Relaxed structures: amorphous SiO2/HfO2 with an oxide layer of 75% Yb and 25% Nd

Each slab has the added oxide between SiO2 below and HfO2 above. Learned potentials melted, quenched and relaxed it. DFT then relaxed only its middle, for up to 12 steps.

A slab (Hf24Nd2O108Si24Yb6), relaxed in r2SCAN:
164
Lattice="10.5 0 0 0 10.5 0 0 0 29" pbc="T T F"
O 1.267 0.123 5.125
O 0.49 7.967 5.23
O 6.557 0.323 5.319
O 2.345 2.781 5.297
O 3.813 0.568 5.437
O 9.202 10.196 5.366
O 9.549 5.747 5.618
O 5.148 8.707 5.726
Si 0.176 9.542 5.697
Si 2.338 1.19 5.755
O 1.743 5.409 5.782
O 7.135 4.186 5.943
O 4.388 4.452 6.01
Si 0.481 6.482 6.015
O 7.004 6.656 6.039
Si 5.132 10.328 5.982
Si 2.765 4.144 6.152
Si 8.097 5.47 6.319
Si 7.849 10.387 6.25
Si 6.256 7.944 6.657
Si 5.749 4.013 6.833
O 7.51 8.94 6.921
O 1.971 1.234 7.338
O 0.181 9.492 7.311
O 5.652 2.505 7.388
O 7.8 0.941 7.512
O 5.297 0.058 7.608
O 0.517 6.892 7.589
O 2.685 3.723 7.722
O 8.501 5.274 7.894
O 5.387 7.601 7.988
Si 6.307 1.23 8.159
O 5.978 4.854 8.224
Si 0.326 8.301 8.38
Si 2.272 2.344 8.468
Si 7.349 5.122 9.026
O 0.772 2.495 9.115
O 1.604 8.582 9.303
O 9.524 8.11 9.358
Si 5.651 7.371 9.603
O 6.648 1.451 9.707
O 3.231 2.174 9.771
O 7.03 6.491 9.826
O 7.74 3.883 9.931
O 4.378 6.61 10.272
O 5.942 8.713 10.489
Si 7.659 2.406 10.562
Si 0.132 2.758 10.558
O 2.065 0.212 10.738
O 9.23 1.929 10.681
O 10.434 4.332 10.795
Si 1.738 9.185 10.8
Si 9.507 8.017 10.964
O 1.946 6.004 11.113
Si 2.701 1.602 11.239
Si 3.3 6.831 11.465
O 2.917 8.406 11.516
O 0.24 8.997 11.468
O 1.255 2.355 11.731
O 9.831 6.595 11.67
O 8.256 8.65 11.75
Si 0.558 5.47 11.756
O 6.98 2.513 11.984
Si 6.61 8.881 11.986
O 3.771 1.575 12.376
O 6.465 10.282 12.697
O 3.797 6.56 12.968
O 6.133 7.697 12.992
Si 7.296 3.391 13.318
O 0.686 5.096 13.304
O 6.808 4.936 13.374
O 8.907 3.57 13.482
Nd 9.79 9.728 13.674
Yb 5.084 0.908 13.843
Si 4.8 7.473 13.948
O 1.458 9.795 13.928
Yb 0.307 2.948 14.225
Yb 8.924 5.757 14.174
O 4.222 8.953 14.321
O 6.333 2.609 14.382
O 9.615 1.199 14.636
O 9.474 7.834 14.928
O 3.344 4.016 14.996
Yb 5.652 4.601 15.322
O 4.935 6.582 15.256
O 3.584 0.847 15.445
Hf 2.56 9.475 15.451
Yb 1.988 5.558 15.628
O 10.405 4.794 15.683
O 7.819 5.098 15.756
O 1.645 7.657 15.927
O 1.133 2.431 16.061
Hf 3.094 2.553 16.395
O 0.866 10.143 16.622
Yb 9.568 1.074 16.762
O 5.118 3.115 16.835
Hf 10.277 8.27 16.839
O 7.255 1.1 17.122
Hf 9.095 4.787 17.278
O 8.774 9.541 17.292
O 2.635 4.86 17.544
O 8.785 2.828 17.838
O 9.699 6.616 17.77
O 3.111 9.135 17.829
O 7.102 4.796 18.009
Hf 6.553 2.724 18.123
O 2.877 1.618 18.208
Hf 7.183 10.169 18.529
Hf 1.548 10.36 18.577
O 0.079 1.204 18.818
O 0.504 8.676 18.799
O 5.723 8.909 18.838
O 5.634 1.208 19.098
O 10.143 4.412 19.291
Hf 3.251 5.125 19.361
O 4.801 6.5 19.355
O 4.958 3.801 19.473
Hf 3.977 8.488 19.452
Hf 6.483 5.463 19.725
Hf 3.946 1.914 19.832
Hf 9.516 2.61 19.765
Nd 10.298 6.764 19.993
O 8.084 0.326 20.087
O 2.413 6.907 20.082
O 2.561 3.458 20.234
O 7.647 3.467 20.164
O 7.849 6.811 20.172
O 2.957 10.434 20.163
O 1.01 1.791 21.8
O 6.256 1.797 21.805
O 1.001 5.295 21.804
O 6.253 5.291 21.79
O 1.003 8.785 21.805
O 6.256 8.786 21.799
O 3.534 1.789 21.999
O 8.782 1.793 21.993
O 3.527 5.29 21.992
O 8.78 5.293 22.003
O 3.531 8.789 21.993
O 8.781 8.794 22.006
Hf 2.418 0.039 22.285
Hf 7.669 0.043 22.289
Hf 2.417 3.54 22.283
Hf 7.666 3.543 22.284
Hf 2.413 7.04 22.287
Hf 7.668 7.042 22.284
Hf 5.002 1.79 23.388
Hf 10.253 1.793 23.382
Hf 5.003 5.29 23.375
Hf 10.251 5.292 23.391
Hf 5.002 8.787 23.381
Hf 10.254 8.791 23.392
O 1.047 0.042 23.755
O 3.855 0.038 23.812
O 6.295 0.04 23.756
O 9.107 0.049 23.817
O 1.046 3.543 23.755
O 3.855 3.541 23.809
O 6.296 3.547 23.756
O 9.104 3.541 23.812
O 1.045 7.042 23.765
O 3.855 7.04 23.808
O 6.295 7.037 23.751
O 9.103 7.043 23.817

A slab (Hf24Nd2O108Si24Yb6), relaxed in r2SCAN:
164
Lattice="10.5 0 0 0 10.5 0 0 0 29" pbc="T T F"
O 7.506 3.908 5.234
O 5.923 6.235 5.424
O 10.264 2.8 5.512
Si 8.931 3.667 6.021
Si 6.281 4.722 5.995
O 1.143 0.468 6.142
O 2.437 2.69 6.148
O 4.933 3.802 6.067
O 3.517 6.931 6.053
O 5.306 8.948 6.066
O 9.44 5.187 6.33
Si 5.055 7.336 6.29
O 4.754 1.205 6.36
Si 0.943 2.064 6.427
O 1.452 8.335 6.548
Si 3.985 2.627 6.697
O 1.377 5.684 6.873
Si 4.836 10.209 7.024
Si 2.263 7.018 7.056
Si 1.723 9.815 7.127
O 8.547 2.899 7.403
O 6.855 5.044 7.485
O 3.308 9.922 7.452
Si 10.419 5.594 7.552
O 5.298 7.05 7.877
O 0.447 2.175 7.997
O 3.798 2.827 8.301
O 10.167 6.987 8.328
O 5.816 10.239 8.33
Si 6.586 6.3 8.469
O 7.691 7.498 8.534
O 1.031 9.946 8.549
Si 9.658 3 8.582
O 2.628 7.058 8.637
O 10.247 4.505 8.734
Si 9.059 7.582 9.388
O 9.405 9.157 9.675
Si 5.664 0.167 9.905
O 9.266 2.267 9.936
Si 4.124 2.695 9.88
Si 0.449 9.556 9.945
O 6.196 5.88 9.969
O 7 1.015 10.126
O 4.365 1.111 10.14
Si 2.444 7.222 10.225
O 5.473 3.48 10.383
O 1.192 8.222 10.588
O 2.906 3.342 10.725
O 9.039 6.884 10.807
O 0.615 0.292 10.947
Si 8.192 1.635 10.946
O 3.81 7.761 10.864
O 1.971 5.849 10.977
O 5.635 9.551 11.111
Si 5.724 4.904 11.154
Si 2.802 4.626 11.734
O 7.798 2.854 11.874
O 4.325 5.215 11.918
O 8.731 0.468 11.973
Si 4.474 8.727 12.001
O 6.891 5.106 12.291
Si 10.339 0.3 12.376
O 9.705 4.75 12.5
Yb 10.307 6.938 12.475
Si 8.194 4.207 12.629
O 3.347 9.612 12.687
O 10.448 9.312 13.001
O 2.068 4.256 13.091
O 5.373 7.973 13.16
O 0.344 1.49 13.294
Nd 7.357 9.274 13.506
O 1.532 7.151 13.836
Yb 0.369 3.482 13.955
O 8.821 7.271 13.97
Yb 1.901 9.293 14.13
O 8.25 3.725 14.21
O 6.367 0.323 14.546
O 5.514 3.51 14.509
Si 6.911 3.925 15.137
Nd 5.114 6.905 15.309
O 3.038 0.742 15.459
Yb 5.137 1.632 15.539
O 0.19 5.051 15.526
O 7.057 5.481 15.684
Hf 1.704 6.531 15.7
O 3.117 8.201 15.693
O 0.635 10.312 15.698
O 7.022 8.244 15.775
Hf 8.661 6.958 15.892
O 0.862 2.554 15.979
Si 1.556 1.082 16.103
O 3.422 5.404 16.161
O 0.115 7.669 16.273
O 7.09 2.981 16.456
O 4.443 2.645 17.433
Hf 0.143 4.177 17.377
Yb 3.542 9.556 17.379
O 5.443 0.242 17.515
O 8.895 5.517 17.615
O 1.82 0.641 17.684
O 1.502 5.7 17.715
O 8.603 8.086 17.663
Yb 0.014 9.356 17.678
O 8.618 0.101 17.784
O 5.113 8.048 17.85
Hf 3.504 4.34 17.961
O 5.469 5.142 17.984
Hf 6.959 9.335 17.997
Hf 7.332 4.164 18.052
O 9.221 3.053 18.295
O 2.078 8.435 18.318
O 1.652 3.319 18.369
Hf 5.158 1.598 19.171
Hf 8.66 1.389 19.272
O 6.893 2.678 19.276
Hf 5.452 6.681 19.291
Hf 8.834 6.859 19.321
Hf 2.009 1.666 19.419
Hf 1.537 6.867 19.354
O 7.026 7.987 19.542
O 10.393 8.081 19.505
O 3.496 5.839 19.607
O 6.933 0.172 19.728
O 3.559 0.283 19.685
O 0.061 0.672 19.727
O 3.676 2.905 19.732
O 7.173 5.474 19.761
O 10.456 5.516 19.797
O 1.776 1.454 21.423
O 5.277 1.458 21.423
O 8.777 1.453 21.424
O 1.775 6.701 21.407
O 5.273 6.705 21.407
O 8.779 6.702 21.41
O 1.776 4.172 21.608
O 5.278 4.177 21.61
O 8.78 4.172 21.606
O 1.775 9.427 21.615
O 5.277 9.43 21.618
O 8.775 9.426 21.614
Hf 0.026 0.041 21.906
Hf 3.526 0.041 21.905
Hf 7.027 0.042 21.908
Hf 0.028 5.289 21.889
Hf 3.526 5.288 21.889
Hf 7.03 5.288 21.887
Hf 1.777 2.704 23.006
Hf 5.278 2.706 23.005
Hf 8.779 2.706 23.005
Hf 1.775 7.947 22.996
Hf 5.276 7.948 22.996
Hf 8.776 7.95 22.998
O 0.03 1.407 23.382
O 3.527 1.406 23.381
O 7.027 1.409 23.382
O 3.526 3.849 23.422
O 0.026 3.851 23.424
O 7.03 3.851 23.42
O 0.029 6.652 23.366
O 3.525 6.651 23.364
O 7.024 6.654 23.36
O 0.024 9.094 23.428
O 3.524 9.092 23.426
O 7.027 9.094 23.429

A slab (Hf24Nd2O108Si24Yb6), relaxed in r2SCAN:
164
Lattice="10.5 0 0 0 10.5 0 0 0 29" pbc="T T F"
O 0.204 5.249 5.15
O 2.096 7.242 5.284
O 9.776 2.42 5.405
O 10 7.893 5.506
O 7.37 8.236 5.489
O 7.091 1.838 5.551
O 4.869 7.239 5.619
O 8.949 10.359 5.614
Si 0.604 6.722 5.771
Si 8.625 1.405 6.037
Si 10.411 3.842 5.987
Si 3.409 7.758 6.128
Si 8.78 8.806 6.087
O 4.255 3.054 6.155
O 3.461 9.398 6.153
Si 6.324 7.329 6.341
Si 5.748 2.313 6.438
O 7.015 5.874 6.53
O 1.421 3.504 6.57
O 9.135 4.276 6.9
O 5.224 0.851 6.959
O 2.651 1.291 7.146
Si 2.862 2.906 7.077
Si 3.783 0.12 7.184
O 6.499 3.457 7.31
Si 7.624 4.631 7.354
O 0.657 6.54 7.388
O 3.221 7.095 7.606
O 8.755 1.414 7.68
O 8.639 8.682 7.736
O 6.136 8.044 7.805
Si 1.826 6.92 8.43
O 3.176 3.6 8.535
O 3.758 9.966 8.645
Si 7.291 8.768 8.695
O 7.843 4.937 8.918
O 7.026 10.352 8.943
O 1.639 8.383 9.141
Si 8.342 0.951 9.201
O 1.852 5.753 9.575
O 5.55 5.993 9.812
Si 2.803 9.355 9.801
O 7.637 7.63 9.918
O 8.179 2.397 10.03
Yb 3.896 4.767 10.025
Si 7.123 5.949 9.995
O 9.305 10.479 10.015
O 10.194 4.211 10.525
O 2.085 0.061 10.593
Si 0.703 5.453 10.812
O 3.56 8.418 10.936
Si 8.681 3.675 10.963
O 10.488 6.838 11.003
Yb 9.584 8.695 11.094
O 7.742 5.051 11.227
O 4.929 3.841 11.534
O 1.848 5.01 11.937
Si 1.637 0.17 12.165
O 0.212 9.946 12.374
O 8.747 3.111 12.497
Si 3.454 8.402 12.589
O 1.465 1.678 12.676
O 8.433 8.572 12.895
O 2.833 9.856 12.991
O 6.907 0.808 13.108
Si 5.086 4.146 13.068
O 2.407 7.259 13.125
O 4.893 8.098 13.278
Si 2.337 5.66 13.388
O 3.917 5.213 13.545
O 9.172 5.945 13.528
Nd 9.27 1.002 13.649
O 6.35 4.902 13.786
O 4.889 2.733 13.862
Si 8.865 7.444 14.061
Yb 6.574 9.374 14.058
Si 6.112 1.698 14.239
Hf 8.338 4.258 14.205
O 1.547 5 14.609
Nd 1.756 2.452 14.709
O 10.024 3.277 14.892
Yb 5.374 6.666 14.928
O 7.45 7.488 14.901
O 10.159 7.976 14.891
O 5.295 0.509 14.972
O 7.321 2.499 14.988
O 0.432 0.435 15.086
O 8.142 10.033 15.58
O 5.511 8.664 15.918
O 8.458 5.302 15.987
O 3.619 6.41 15.994
O 3.032 1.346 16.229
O 2.417 8.835 16.218
Hf 0.37 9.314 16.18
Yb 0.108 4.88 16.267
Hf 4.224 10.135 16.468
Si 2.816 7.366 16.98
Hf 7.548 9.025 17.164
O 1.33 6.785 17.418
O 1.201 3.393 17.54
O 5.962 0.176 17.561
O 9.551 8.347 17.591
O 0.687 0.29 17.724
O 9.069 3.635 17.728
O 6.354 3.738 17.757
O 6.716 7.087 17.759
Hf 7.686 5.261 17.868
Yb 7.679 1.932 17.992
Hf 2.254 1.647 18.08
O 3.792 7.877 18.173
O 3.442 10.428 18.362
O 8.322 10.374 18.475
O 9.299 5.752 18.909
O 3.885 2.26 19.089
O 4.081 5.427 19.109
Hf 0.236 7.107 19.169
Hf 10.419 3.638 19.261
Hf 5.093 3.823 19.342
Hf 5.251 7.071 19.261
Hf 10.086 0.191 19.371
Hf 5.095 0.334 19.381
O 9.18 2.005 19.54
O 1.132 1.905 19.798
O 6.362 1.914 19.776
O 1.085 5.382 19.835
O 6.55 5.413 19.796
O 0.76 8.949 19.815
O 5.995 8.987 19.764
O 5.136 0.189 21.433
O 10.388 0.19 21.432
O 5.136 3.689 21.435
O 10.387 3.688 21.429
O 5.137 7.188 21.431
O 10.386 7.194 21.431
O 2.416 0.193 21.626
O 7.666 0.186 21.632
O 2.415 3.692 21.628
O 7.663 3.685 21.628
O 2.414 7.194 21.623
O 7.665 7.19 21.63
Hf 1.301 1.942 21.914
Hf 6.55 1.936 21.918
Hf 1.301 5.443 21.912
Hf 6.551 5.437 21.916
Hf 1.298 8.943 21.912
Hf 6.55 8.938 21.917
Hf 3.884 0.19 23.018
Hf 9.138 0.188 23.02
Hf 3.887 3.691 23.019
Hf 9.138 3.687 23.015
Hf 3.884 7.191 23.015
Hf 9.137 7.19 23.017
O 2.739 1.942 23.443
O 5.181 1.938 23.391
O 7.991 1.939 23.445
O 10.432 1.942 23.388
O 2.741 5.443 23.439
O 5.183 5.442 23.391
O 7.993 5.437 23.44
O 10.433 5.442 23.385
O 2.734 8.942 23.442
O 5.175 8.938 23.385
O 10.429 8.943 23.387
O 7.986 8.939 23.45

A slab (Hf24Nd2O108Si24Yb6), relaxed in r2SCAN:
164
Lattice="10.5 0 0 0 10.5 0 0 0 29" pbc="T T F"
O 7.592 0.254 5.198
O 5.003 0.852 5.188
O 8.409 8.034 5.203
O 10.147 10.115 5.424
O 2.281 0.068 5.474
O 4.732 4.597 5.638
O 7.334 5.437 5.575
O 6.743 2.852 5.743
Si 8.635 9.6 5.725
Si 6.46 1.243 5.858
O 3.147 2.494 5.941
O 2.041 4.934 5.911
Si 3.574 0.929 5.986
O 9.927 5.965 6.008
Si 8.407 6.592 6.033
Si 6.264 4.363 6.193
Si 3.355 4.049 6.326
Si 0.918 10.482 6.372
Si 0.693 5.272 6.779
O 0.814 1.424 7.095
O 8.428 9.501 7.335
O 0.218 3.897 7.444
O 3.861 0.274 7.462
O 6.341 0.931 7.45
O 7.872 6.981 7.526
O 5.873 8.886 7.641
O 0.94 9.397 7.576
O 6.105 4.55 7.825
O 3.555 4.084 7.952
O 1.153 6.205 8.007
Si 7.405 8.448 8.03
Si 5.293 10.36 8.103
Si 0.314 2.493 8.185
O 9.287 2.164 8.578
Si 4.897 4.13 8.865
Si 0.671 9.505 9.167
O 1.375 2.66 9.399
Si 0.989 6.605 9.55
O 0.219 8.014 9.606
O 5.269 2.742 9.662
O 7.369 8.549 9.674
O 5.28 10.187 9.729
O 2.148 9.863 9.827
O 10.014 10.419 9.779
O 4.695 5.283 9.96
Si 8.759 2.248 10.112
O 2.5 6.778 10.104
O 7.678 3.46 10.442
O 7.588 1.126 10.488
O 10.495 5.673 10.458
Si 6.005 8.977 10.614
Si 6.443 2.392 10.751
Si 3.926 6.438 10.776
O 4.956 7.729 10.834
Si 1.126 2.634 10.976
O 10.001 2.353 11.185
Yb 8.899 9.545 11.428
Si 2.09 10.159 11.408
O 1.807 1.276 11.636
Si 9.978 6.134 11.963
O 0.802 9.44 12.03
O 6.721 9.374 11.976
O 1.583 3.682 12.055
O 9.274 7.581 12.15
O 5.852 2.229 12.23
O 3.658 6.008 12.305
O 3.436 9.883 12.284
O 9.074 4.959 12.639
O 0.824 6.297 12.849
O 6.46 5.439 13.085
O 9.365 0.331 13.351
Yb 0.656 1.574 13.549
Si 7.817 4.861 13.659
Yb 2.225 4.994 13.684
Yb 5.097 6.895 13.668
Si 3.372 9.939 13.946
Nd 0.579 8.306 13.991
Hf 6.129 1.702 14.128
O 7.744 3.244 14.184
O 1.92 0.076 14.325
O 3.329 8.374 14.43
O 4.65 0.299 14.5
O 1.464 3.121 14.714
Si 8.948 0.011 14.921
O 3.901 5.701 15.011
O 7.371 0.458 15.061
O 8.097 5.559 15.135
O 9.285 8.968 15.185
O 1.31 6.497 15.379
O 5.964 7.807 15.439
O 5.719 2.736 15.726
O 9.933 1.054 15.831
Hf 7.756 3.565 16.277
Hf 3.154 7.098 16.396
O 9.777 3.989 16.53
Hf 0.992 2.8 16.626
Hf 7.076 6.742 16.678
Nd 5.658 9.842 16.756
Hf 0.219 5.842 16.962
O 6.526 4.897 17.125
Yb 4.427 3.84 17.213
O 3.614 8.882 17.215
O 1.725 4.523 17.257
O 2.812 2.219 17.411
O 7.946 2.117 17.645
O 8.857 6.384 17.602
O 8.123 9.662 17.571
O 3.863 5.842 17.794
O 1.601 7.16 17.794
Hf 9.544 0.486 18.055
O 6.332 7.902 18.127
O 0.516 9.854 18.387
O 0.384 2.089 18.479
O 5.373 2.971 18.798
O 6.027 0.18 18.989
Yb 2.333 9.071 19.02
O 0.258 5.452 19.109
Hf 2.328 5.708 19.246
Hf 2.202 2.064 19.356
Hf 6.893 2.054 19.406
Hf 7.313 9.152 19.375
Hf 8.875 5.627 19.506
O 2.951 3.864 19.825
O 3.067 0.41 19.854
O 8.512 0.403 19.851
O 8.219 3.808 19.872
O 3.108 7.337 19.966
O 8.428 7.489 19.973
O 1.851 2.127 21.52
O 7.1 2.13 21.531
O 1.848 5.631 21.524
O 7.096 5.633 21.537
O 1.847 9.122 21.52
O 7.094 9.126 21.533
O 4.38 2.126 21.721
O 9.627 2.128 21.725
O 4.378 5.626 21.718
O 9.625 5.628 21.725
O 4.376 9.124 21.726
O 9.623 9.123 21.729
Hf 3.266 0.375 22.003
Hf 8.515 0.376 22.015
Hf 3.264 3.876 22.003
Hf 8.512 3.877 22.018
Hf 3.261 7.374 22.006
Hf 8.509 7.376 22.019
Hf 0.605 2.124 23.108
Hf 5.85 2.125 23.115
Hf 0.599 5.625 23.111
Hf 5.844 5.625 23.118
Hf 0.603 9.122 23.11
Hf 5.848 9.124 23.118
O 1.898 0.372 23.474
O 4.703 0.377 23.537
O 7.145 0.378 23.486
O 9.958 0.376 23.538
O 1.898 3.871 23.477
O 4.701 3.878 23.535
O 7.144 3.873 23.492
O 9.957 3.878 23.539
O 1.898 7.378 23.484
O 4.701 7.372 23.537
O 7.144 7.38 23.498
O 9.956 7.373 23.542

A slab (Hf24Nd2O108Si24Yb6), relaxed in r2SCAN:
164
Lattice="10.5 0 0 0 10.5 0 0 0 29" pbc="T T F"
O 1.678 7.81 5.093
O 2.26 10.498 5.326
O 1.025 2.388 5.535
O 1.518 5.007 5.591
O 9.948 6.637 5.558
O 4.038 8.484 5.745
O 7.526 5.428 5.864
Si 1.042 6.544 5.874
Si 2.509 8.99 5.851
Si 2.102 1.363 6.201
O 3.497 2.172 6.191
O 5.216 6.1 6.226
O 5.747 3.474 6.265
Si 0.705 3.779 6.31
O 9.637 4.157 6.284
O 5.687 0.768 6.351
Si 9.001 5.64 6.412
Si 6.244 4.941 6.711
Si 4.978 2.168 6.805
Si 4.938 7.596 6.753
O 6.199 8.6 7.025
O 2.074 9.091 7.403
O 1.365 6.654 7.473
Si 6.011 10.142 7.492
O 1.629 1.094 7.749
O 0.963 3.523 7.912
O 8.922 6.267 7.904
O 4.189 7.248 8.121
O 7.383 0.137 8.16
O 9.574 1.588 8.209
O 6.573 4.87 8.318
O 4.911 2.234 8.448
Si 1.471 7.997 8.399
O 4.709 10.22 8.518
Si 0.591 2.062 8.553
O 10.448 8.305 8.826
Si 8.236 1.189 9.028
O 7.549 2.632 9.198
Si 9.692 6.867 9.184
Si 4.474 1.025 9.486
Si 3.652 7.023 9.633
Si 6.995 4.058 9.671
O 0.314 5.823 9.742
O 2.303 7.947 9.73
O 0.798 2.063 10.117
O 2.979 5.594 10.086
O 3.119 0.942 10.264
O 8.157 4.916 10.428
O 8.602 0.639 10.54
O 8.852 7.361 10.498
O 5.585 1.126 10.715
O 5.875 3.758 10.815
Si 1.501 5.57 10.831
O 4.565 7.642 10.789
Si 8.18 6.177 11.476
Si 0.78 2.621 11.619
O 1.263 4.178 11.633
Si 5.816 2.404 11.742
Si 8.665 1.392 12.012
O 9.703 2.626 11.991
O 1.286 6.624 12.042
Nd 0.285 8.671 12.037
O 6.759 6.562 12.051
O 2.517 9.064 12.064
Si 3.95 8.261 12.157
Yb 3.495 0.635 12.363
O 7.262 2.066 12.431
O 1.649 1.774 12.651
O 9.146 6.099 12.794
O 4.682 2.403 12.858
O 4.86 9.386 12.863
O 9.226 0.274 13.065
O 3.77 7.126 13.32
Yb 0.555 5.423 13.866
Yb 7.108 6.413 14.087
O 10.418 8.651 14.238
O 2.631 4.865 14.307
O 5.282 5.273 14.426
O 3.064 0.262 14.469
Si 3.805 5.944 14.475
O 0.13 3.476 14.618
Yb 4.009 8.987 14.881
Nd 2.294 2.364 14.956
Hf 9.663 10.25 14.969
O 7.864 4.81 15.144
O 6.363 8.086 15.092
Yb 6.014 3.635 15.622
O 0.549 0.831 15.781
O 3.682 6.898 15.801
O 7.781 10.196 15.836
O 0.145 5.799 15.881
O 4.537 2.205 16.015
Hf 9.326 3.869 16.037
O 7.735 2.416 16.097
Si 6.608 9.123 16.288
O 5.101 9.792 16.471
O 2.344 2.22 17.449
O 5.703 4.663 17.469
Hf 4.196 1.093 17.572
Hf 7.991 1.172 17.607
O 9.77 2.356 17.584
O 2.379 4.824 17.703
O 7.045 8.533 17.737
O 2.577 10.219 17.697
O 9.573 10.286 17.669
O 9.44 4.812 17.806
Hf 0.63 6.027 17.824
Hf 0.845 0.973 17.925
Yb 4.04 6.184 17.867
O 6.135 0.656 18.16
O 2.111 7.368 18.286
O 9.882 7.389 18.556
O 4.369 2.545 19.021
O 4.541 7.96 18.984
O 7.679 2.53 19.076
Hf 2.518 3.531 19.198
Hf 2.733 8.946 19.241
Hf 5.964 9.38 19.25
Hf 9.486 3.597 19.336
Hf 6.058 3.87 19.281
Hf 9.517 9.068 19.267
O 0.826 2.324 19.503
O 0.808 9.995 19.632
O 0.726 4.934 19.71
O 4.228 10.353 19.739
O 7.741 4.903 19.84
O 4.263 4.995 19.757
O 7.831 10.094 19.785
O 2.521 3.776 21.388
O 6.023 3.776 21.389
O 9.523 3.777 21.391
O 2.523 9.026 21.377
O 6.02 9.028 21.378
O 9.523 9.031 21.376
O 2.522 1.052 21.572
O 6.022 1.053 21.575
O 9.522 1.057 21.573
O 2.523 6.3 21.583
O 6.023 6.301 21.581
O 9.523 6.303 21.571
Hf 0.771 5.185 21.872
Hf 4.272 5.186 21.873
Hf 7.773 5.185 21.873
Hf 0.771 10.438 21.859
Hf 4.271 10.436 21.857
Hf 7.772 10.439 21.858
Hf 2.522 2.518 22.967
Hf 6.022 2.518 22.97
Hf 9.523 2.519 22.971
Hf 2.523 7.774 22.964
Hf 6.023 7.775 22.964
Hf 9.523 7.773 22.958
O 0.773 3.812 23.344
O 4.271 3.811 23.342
O 7.771 3.811 23.346
O 0.771 9.064 23.33
O 4.27 9.065 23.331
O 7.769 9.064 23.327
O 0.772 1.369 23.39
O 4.271 1.369 23.388
O 7.772 1.369 23.392
O 0.768 6.624 23.393
O 4.273 6.625 23.396
O 7.776 6.625 23.393

A slab (Hf24Nd2O108Si24Yb6), relaxed in r2SCAN:
164
Lattice="10.5 0 0 0 10.5 0 0 0 29" pbc="T T F"
O 0.426 2.668 5.093
O 3.056 2.138 5.215
O 5.72 2.302 5.158
O 8.345 2.953 5.246
O 6.562 4.777 5.724
Si 6.883 3.196 5.853
Si 4.426 1.811 6.006
Si 1.737 2.535 6.049
Si 9.728 3.36 5.954
O 4.343 6.039 6.048
O 10.031 4.957 6.079
O 3.531 8.483 6.127
O 1.696 6.511 6.227
O 4.562 0.267 6.383
Si 3.181 6.99 6.628
O 1.871 3.975 6.817
Si 5.746 5.693 6.773
Si 0.891 5.282 6.919
O 1.403 1.349 7.125
Si 4.098 9.515 7.249
O 6.633 6.939 7.261
O 4.299 2.592 7.429
O 6.863 2.815 7.448
O 9.836 2.84 7.508
O 9.449 0.381 7.983
Si 0.095 1.511 8.081
O 5.412 4.876 8.134
O 5.341 8.984 8.138
Si 5.512 3.273 8.248
O 3.284 7.019 8.263
O 7.892 8.933 8.31
O 2.936 9.624 8.401
O 0.522 5.616 8.457
Si 6.588 8.017 8.465
Si 8.527 10.179 9.078
Si 2.823 8.236 9.295
O 0.601 1.64 9.605
O 7.527 0.781 9.813
O 5.456 2.895 9.784
O 1.371 7.715 9.784
Si 0.896 6.162 9.944
O 6.649 7.226 9.873
O 9.4 9.573 10.286
O 3.716 8.388 10.605
O 1.952 5.206 10.75
O 10.038 6.272 10.829
Si 7.821 1.527 11.238
Si 0.268 1.866 11.175
O 9.199 2.394 11.185
Si 5.457 3.533 11.266
O 6.035 5.051 11.336
Si 6.46 6.625 11.362
O 1.324 2.885 11.789
O 3.923 3.635 11.762
O 6.637 2.47 11.893
Si 9.571 9.868 11.861
O 0.281 0.449 12.016
Si 2.356 4.15 11.961
Si 9.503 6.811 12.241
O 5.561 7.656 12.166
Si 4.035 8.265 12.204
O 8.195 0.273 12.306
O 7.851 6.586 12.254
O 9.755 8.412 12.511
O 4.058 9.776 12.8
O 3.159 7.254 13.039
O 2.186 4.658 13.472
O 9.827 5.882 13.509
O 4.733 1.707 13.906
Si 4.413 0.141 14.131
Hf 7.888 6.07 14.547
Nd 7.446 1.468 14.578
O 9.619 2.436 14.675
Yb 3.726 6.051 14.686
O 5.999 6.441 14.711
O 5.784 10.058 14.796
O 8.022 8.075 14.892
Yb 0.492 4.46 14.974
O 0.708 9.054 15.14
O 3.16 0.162 15.243
O 7.415 4.137 15.182
O 4.774 4.334 15.75
Yb 3.71 2.41 15.751
O 1.698 2.918 15.791
Nd 0.401 1.031 15.885
O 4.065 7.714 15.923
O 1.828 5.885 15.98
Yb 6.1 8.308 15.964
O 8.718 10.451 15.987
O 9.261 6.215 16.095
Hf 9.619 8.377 16.062
Si 6.229 3.795 16.239
O 6.089 2.165 16.316
Yb 2.464 8.9 16.433
O 0.304 9.532 17.624
O 3.768 1.85 17.781
O 0.049 4.295 17.767
O 6.567 4.322 17.773
O 6.577 6.898 17.777
O 6.579 9.679 17.777
Hf 1.699 5.487 17.948
O 8.679 8.419 17.876
O 3.752 9.71 17.93
Hf 8.567 0.156 18.005
O 9.881 1.67 18.029
O 3.464 4.472 18.065
Yb 8.822 5.796 18.228
Hf 5.229 0.621 18.419
O 3.075 7.013 18.406
Hf 4.936 5.889 18.473
O 0.289 6.812 18.524
O 7.21 1.503 18.677
Hf 0.059 3.023 19.381
Hf 6.999 8.259 19.417
Hf 10.31 8.492 19.427
Hf 3.295 2.979 19.479
O 1.669 1.929 19.614
Hf 6.764 3.202 19.58
Hf 3.513 8.599 19.559
O 8.633 4.098 19.794
O 5.182 7.303 19.831
O 5.085 2.033 19.894
O 1.631 4.48 19.903
O 8.531 7.084 19.909
O 8.673 9.821 19.918
O 5.243 4.597 19.979
O 1.646 9.256 19.986
O 5.201 9.823 20.008
O 3.409 3.292 21.615
O 6.917 3.29 21.619
O 10.407 3.292 21.618
O 3.408 8.544 21.608
O 6.912 8.539 21.61
O 10.407 8.543 21.608
O 3.411 0.57 21.804
O 6.91 0.567 21.8
O 10.407 0.57 21.802
O 3.406 5.816 21.812
O 6.909 5.816 21.811
O 10.405 5.817 21.81
Hf 1.655 4.702 22.101
Hf 5.157 4.704 22.102
Hf 8.657 4.699 22.105
Hf 8.658 9.949 22.088
Hf 1.657 9.956 22.088
Hf 5.159 9.953 22.092
Hf 3.41 2.039 23.197
Hf 6.91 2.032 23.198
Hf 10.407 2.035 23.198
Hf 3.405 7.292 23.195
Hf 6.908 7.289 23.197
Hf 10.406 7.291 23.194
O 1.658 0.888 23.617
O 5.162 0.888 23.62
O 8.656 0.883 23.618
O 1.659 3.329 23.572
O 5.157 3.33 23.572
O 8.658 3.327 23.58
O 1.655 6.142 23.625
O 5.157 6.144 23.624
O 8.655 6.14 23.628
O 1.654 8.583 23.561
O 5.154 8.584 23.567
O 8.658 8.582 23.566
